Relaxed structures from a DFT study of CO adsorbed on Al/Ni-terminated NiAl(110)

They can include metastable forms and reference structures, such as a clean host or a free molecule. Learned potentials proposed many of the starting structures, and made any amorphous part.

A slab (Al32CNi32O), relaxed in rev-vdW-DF2 with the first 32 atoms held:
66
Lattice="9.9787 0 0 -3.3262 9.408 0 0 0 22.5" pbc="T T F"
Ni 0 0 6
Al 2.495 0 6
Ni 4.989 0 6
Al 7.484 0 6
Al -0.832 2.352 6
Ni 1.663 2.352 6
Al 4.158 2.352 6
Ni 6.652 2.352 6
Ni -1.663 4.704 6
Al 0.832 4.704 6
Ni 3.326 4.704 6
Al 5.821 4.704 6
Al -2.495 7.056 6
Ni 0 7.056 6
Al 2.495 7.056 6
Ni 4.989 7.056 6
Al 0.832 1.176 8.037
Ni 3.326 1.176 8.037
Al 5.821 1.176 8.037
Ni 8.316 1.176 8.037
Ni 0 3.528 8.037
Al 2.495 3.528 8.037
Ni 4.989 3.528 8.037
Al 7.484 3.528 8.037
Al -0.832 5.88 8.037
Ni 1.663 5.88 8.037
Al 4.158 5.88 8.037
Ni 6.653 5.88 8.037
Ni -1.663 8.232 8.037
Al 0.832 8.232 8.037
Ni 3.326 8.232 8.037
Al 5.821 8.232 8.037
Ni 5 0.008 10.025
Ni 1.652 2.345 10.025
Ni 6.644 2.358 10.032
Ni 8.312 4.691 10.025
Ni 4.992 7.069 10.025
Ni -3.318 9.402 10.032
Al 7.492 0.012 10.05
Al 9.138 2.34 10.05
Al 4.152 2.359 10.051
Al 0.835 4.709 10.086
Ni 3.299 4.723 10.08
Al 5.813 4.707 10.051
Ni 0.026 7.037 10.08
Al -2.488 7.054 10.051
Al 2.491 7.051 10.086
Al -0.827 9.402 10.051
Ni 3.325 1.177 11.977
Ni 8.315 1.176 11.991
Ni -0.032 3.484 11.962
Ni 4.982 3.533 11.976
Ni 6.651 5.88 11.977
Ni -1.658 8.228 11.976
Ni 3.357 8.277 11.962
Al 2.494 3.484 12.126
Al -0.876 5.866 12.125
Al 4.199 5.895 12.126
Al 0.83 8.278 12.125
Al 0.831 1.165 12.173
Al 5.82 1.188 12.173
Al 7.472 3.524 12.173
Ni 1.661 5.881 12.196
Al 5.831 8.236 12.173
C 1.654 5.882 13.964
O 1.649 5.883 15.12

A slab (Al32CNi32O), relaxed in rev-vdW-DF2 with the first 32 atoms held:
66
Lattice="9.9787 0 0 -3.3262 9.408 0 0 0 22.5" pbc="T T F"
Ni 0 0 6
Al 2.495 0 6
Ni 4.989 0 6
Al 7.484 0 6
Al -0.832 2.352 6
Ni 1.663 2.352 6
Al 4.158 2.352 6
Ni 6.652 2.352 6
Ni -1.663 4.704 6
Al 0.832 4.704 6
Ni 3.326 4.704 6
Al 5.821 4.704 6
Al -2.495 7.056 6
Ni 0 7.056 6
Al 2.495 7.056 6
Ni 4.989 7.056 6
Al 0.832 1.176 8.037
Ni 3.326 1.176 8.037
Al 5.821 1.176 8.037
Ni 8.316 1.176 8.037
Ni 0 3.528 8.037
Al 2.495 3.528 8.037
Ni 4.989 3.528 8.037
Al 7.484 3.528 8.037
Al -0.832 5.88 8.037
Ni 1.663 5.88 8.037
Al 4.158 5.88 8.037
Ni 6.653 5.88 8.037
Ni -1.663 8.232 8.037
Al 0.832 8.232 8.037
Ni 3.326 8.232 8.037
Al 5.821 8.232 8.037
Ni 6.658 2.364 10.025
Ni -1.653 4.697 10.032
Ni 3.338 4.709 10.025
Ni -0.01 7.047 10.025
Ni 4.982 7.061 10.032
Ni 6.652 9.395 10.025
Al 2.5 0.004 10.086
Ni 4.965 0.017 10.08
Al 7.479 0.002 10.051
Al -0.822 2.349 10.051
Ni 1.692 2.332 10.079
Al 4.156 2.345 10.086
Al 0.838 4.696 10.051
Al 5.831 4.715 10.05
Al 7.477 7.043 10.05
Al 2.491 7.06 10.051
Ni 8.32 1.175 11.977
Ni 0.009 3.522 11.977
Ni 5.024 3.57 11.962
Ni 1.666 5.876 11.977
Ni 6.655 5.878 11.991
Ni -1.692 8.186 11.962
Ni 3.323 8.234 11.975
Al 0.794 1.16 12.127
Al 5.869 1.189 12.124
Al 2.498 3.569 12.127
Al 0.835 8.182 12.124
Ni 3.334 1.171 12.197
Al 7.498 3.53 12.173
Al -0.829 5.866 12.173
Al 4.16 5.89 12.173
Al 5.813 8.226 12.173
C 3.36 1.152 13.964
O 3.379 1.139 15.12

A slab (Al32CNi32O), relaxed in rev-vdW-DF2 with the first 32 atoms held:
66
Lattice="9.9787 0 0 -3.3262 9.408 0 0 0 22.5" pbc="T T F"
Ni 0 0 6
Al 2.495 0 6
Ni 4.989 0 6
Al 7.484 0 6
Al -0.832 2.352 6
Ni 1.663 2.352 6
Al 4.158 2.352 6
Ni 6.652 2.352 6
Ni -1.663 4.704 6
Al 0.832 4.704 6
Ni 3.326 4.704 6
Al 5.821 4.704 6
Al -2.495 7.056 6
Ni 0 7.056 6
Al 2.495 7.056 6
Ni 4.989 7.056 6
Al 0.832 1.176 8.037
Ni 3.326 1.176 8.037
Al 5.821 1.176 8.037
Ni 8.316 1.176 8.037
Ni 0 3.528 8.037
Al 2.495 3.528 8.037
Ni 4.989 3.528 8.037
Al 7.484 3.528 8.037
Al -0.832 5.88 8.037
Ni 1.663 5.88 8.037
Al 4.158 5.88 8.037
Ni 6.653 5.88 8.037
Ni -1.663 8.232 8.037
Al 0.832 8.232 8.037
Ni 3.326 8.232 8.037
Al 5.821 8.232 8.037
Ni 4.991 0.017 10.041
Al 7.484 0 10.044
Ni 1.679 2.359 10.04
Ni 6.647 2.372 10.046
Al 0.831 4.704 10.044
Ni 3.347 4.706 10.046
Al 5.821 4.704 10.022
Ni 8.294 4.702 10.046
Ni -0.016 7.049 10.041
Ni 4.995 7.036 10.046
Ni 6.651 9.391 10.04
Al 2.495 0 10.069
Al -0.812 2.338 10.05
Al 4.166 2.363 10.088
Al 7.476 7.045 10.088
Al 2.475 7.07 10.05
Ni 8.329 1.13 11.974
Ni 3.328 1.179 11.994
Ni 0.048 3.53 11.974
Ni 1.615 5.878 11.974
Ni -1.665 8.23 11.995
Ni 3.313 8.278 11.974
Al 7.608 3.441 12.112
Ni 5.075 3.65 12.09
Ni 6.566 5.759 12.089
Al 4.033 5.968 12.111
Al 0.843 1.168 12.17
Al 5.819 1.201 12.169
Al 2.519 3.534 12.168
Al -0.856 5.874 12.169
Al 0.82 8.24 12.17
Al 5.823 8.207 12.169
C 5.814 4.708 13.512
O 5.81 4.711 14.695
